Relaxed structures: Pnma MoO3(100) on Pm-3m KMgF3(110)

3 cells of MoO3(100) on 2 of KMgF3(110), with [001] along [001]; the film is strained by +1.2% and +1.0% in the plane and −0.8% along its normal. The learned potential PET-MAD placed the film on the substrate, for up to three pairs of terminations. DFT then relaxed up to 6 Å on each side of the interface, with the rest of the substrate held and the rest of the film rigid, and the same atoms of each slab alone.

The interface (42 F, 14 K, 14 Mg, 18 Mo and 54 O atoms), relaxed in r2SCAN+rVV10:
142
Lattice="3.95 0 0 0 11.1723 0 0 0 53.76" pbc="T T F"
F 1.975 4.186 6.503
F 1.975 9.772 6.503
K 0.001 5.454 7.505
K 0.001 11.04 7.505
F 0 2.564 7.687
F 0 8.15 7.687
Mg 1.976 2.843 7.797
Mg 1.976 8.429 7.797
F 1.974 1.271 8.98
F 1.974 6.857 8.98
F 1.973 4.09 9.244
F 1.973 9.676 9.244
F 0.001 0.011 10.525
F 0.001 5.598 10.525
Mg 1.976 5.579 10.512
Mg 1.976 11.165 10.512
K 0 2.759 10.554
K 0 8.346 10.554
F 1.975 1.397 11.93
F 1.975 4.19 11.93
F 1.975 6.983 11.93
F 1.975 9.776 11.93
K 0 0 13.326
F 0 2.793 13.326
Mg 1.975 2.793 13.326
K 0 5.586 13.326
F 0 8.379 13.326
Mg 1.975 8.379 13.326
F 1.975 1.397 14.723
F 1.975 4.19 14.723
F 1.975 6.983 14.723
F 1.975 9.776 14.723
F 0 0 16.119
Mg 1.975 0 16.119
K 0 2.793 16.119
F 0 5.586 16.119
Mg 1.975 5.586 16.119
K 0 8.379 16.119
F 1.975 1.397 17.516
F 1.975 4.19 17.516
F 1.975 6.983 17.516
F 1.975 9.776 17.516
K 0 0 18.912
F 0 2.793 18.912
Mg 1.975 2.793 18.912
K 0 5.586 18.912
F 0 8.379 18.912
Mg 1.975 8.379 18.912
F 1.974 4.215 20.286
F 1.974 9.807 20.286
F 1.974 1.427 20.37
F 1.974 7.01 20.364
F 3.948 0.006 21.742
K 3.948 2.764 21.709
Mg 1.973 5.568 21.739
F 3.948 5.583 21.729
K 3.947 8.347 21.693
Mg 1.973 11.164 21.748
F 1.973 4.072 23.009
F 1.972 9.655 22.998
F 1.972 1.253 23.312
F 1.97 6.826 23.284
Mg 1.968 8.399 24.446
F 3.946 2.591 24.543
Mg 1.972 2.848 24.482
F 3.943 8.158 24.518
K 3.946 5.45 24.738
K 3.943 11.006 24.712
F 1.97 4.2 25.787
F 1.961 9.708 25.765
O 3.877 6.646 27.409
O 3.875 2.747 27.466
O 3.881 10.572 27.49
Mo 3.679 2.912 29.111
Mo 3.684 6.647 29.073
Mo 3.681 10.387 29.13
O 1.948 2.926 29.309
O 1.956 6.647 29.265
O 1.95 10.367 29.323
O 0.038 4.788 29.582
O 0.039 8.505 29.583
O 0.032 1.066 29.696
O 0.076 2.935 31.433
O 0.069 6.647 31.399
O 0.077 10.362 31.432
O 2.114 1.062 31.747
O 2.106 4.796 31.73
O 2.106 8.498 31.73
Mo 0.39 1.064 31.934
Mo 0.379 4.79 31.932
Mo 0.379 8.504 31.932
O 0.187 1.062 33.593
O 0.187 4.786 33.593
O 0.187 8.51 33.593
O 2.151 2.923 34.181
O 2.151 6.647 34.181
O 2.151 10.371 34.181
Mo 2.336 2.933 35.846
Mo 2.336 6.657 35.846
Mo 2.336 10.381 35.846
O 0.112 2.983 36.059
O 0.112 6.707 36.059
O 0.112 10.431 36.059
O 2.03 1.087 36.362
O 2.03 4.811 36.362
O 2.03 8.535 36.362
O 2.023 2.944 38.161
O 2.023 6.668 38.161
O 2.023 10.392 38.161
O 3.936 1.053 38.47
O 3.936 4.777 38.47
O 3.936 8.501 38.47
Mo 1.713 1.088 38.679
Mo 1.713 4.812 38.679
Mo 1.713 8.536 38.679
O 1.896 1.093 40.345
O 1.896 4.817 40.345
O 1.896 8.542 40.345
O 3.869 2.958 40.93
O 3.869 6.682 40.93
O 3.869 10.406 40.93
Mo 3.685 2.958 42.593
Mo 3.685 6.682 42.593
Mo 3.685 10.406 42.593
O 1.959 2.956 42.801
O 1.959 6.68 42.801
O 1.959 10.404 42.801
O 0.038 1.094 43.102
O 0.038 4.818 43.102
O 0.038 8.542 43.102
O 0.056 2.956 44.914
O 0.056 6.68 44.914
O 0.056 10.404 44.914
O 2.092 1.093 45.242
O 2.092 4.817 45.242
O 2.092 8.541 45.242
Mo 0.36 1.09 45.436
Mo 0.36 4.814 45.436
Mo 0.36 8.539 45.436
O 0.162 1.094 47.09
O 0.162 4.818 47.09
O 0.162 8.542 47.09

The strained slab of Pnma MoO3(100) alone (18 Mo and 54 O atoms), relaxed in r2SCAN+rVV10:
72
Lattice="3.95 0 0 0 11.1723 0 0 0 33.6" pbc="T T F"
O 3.893 2.909 7.044
O 3.893 6.634 7.044
O 3.893 10.358 7.044
Mo 3.699 2.909 8.699
Mo 3.699 6.633 8.699
Mo 3.699 10.357 8.699
O 1.968 2.911 8.897
O 1.968 6.635 8.897
O 1.968 10.359 8.897
O 0.055 1.049 9.213
O 0.055 4.773 9.213
O 0.055 8.497 9.213
O 0.095 2.908 11.017
O 0.095 6.632 11.017
O 0.095 10.357 11.017
O 2.129 1.046 11.327
O 2.129 4.771 11.327
O 2.129 8.495 11.327
Mo 0.403 1.046 11.527
Mo 0.403 4.77 11.527
Mo 0.403 8.494 11.527
O 0.21 1.047 13.187
O 0.21 4.771 13.187
O 0.21 8.495 13.187
O 2.175 2.908 13.775
O 2.175 6.632 13.775
O 2.175 10.356 13.775
Mo 2.359 2.918 15.44
Mo 2.359 6.642 15.44
Mo 2.359 10.366 15.44
O 0.135 2.968 15.653
O 0.135 6.692 15.653
O 0.135 10.416 15.653
O 2.053 1.072 15.957
O 2.053 4.796 15.957
O 2.053 8.52 15.957
O 2.046 2.929 17.756
O 2.046 6.653 17.756
O 2.046 10.377 17.756
O 0.009 1.038 18.064
O 0.009 4.762 18.064
O 0.009 8.486 18.064
Mo 1.736 1.073 18.274
Mo 1.736 4.797 18.274
Mo 1.736 8.521 18.274
O 1.92 1.078 19.939
O 1.92 4.802 19.939
O 1.92 8.527 19.939
O 3.892 2.943 20.524
O 3.892 6.667 20.524
O 3.892 10.391 20.524
Mo 3.708 2.943 22.187
Mo 3.708 6.667 22.187
Mo 3.708 10.391 22.187
O 1.982 2.94 22.395
O 1.982 6.665 22.395
O 1.982 10.389 22.395
O 0.061 1.079 22.696
O 0.061 4.803 22.696
O 0.061 8.527 22.696
O 0.079 2.941 24.508
O 0.079 6.665 24.508
O 0.079 10.389 24.508
O 2.116 1.077 24.837
O 2.116 4.802 24.837
O 2.116 8.526 24.837
Mo 0.384 1.075 25.03
Mo 0.384 4.799 25.03
Mo 0.384 8.523 25.03
O 0.185 1.079 26.684
O 0.185 4.803 26.684
O 0.185 8.527 26.684
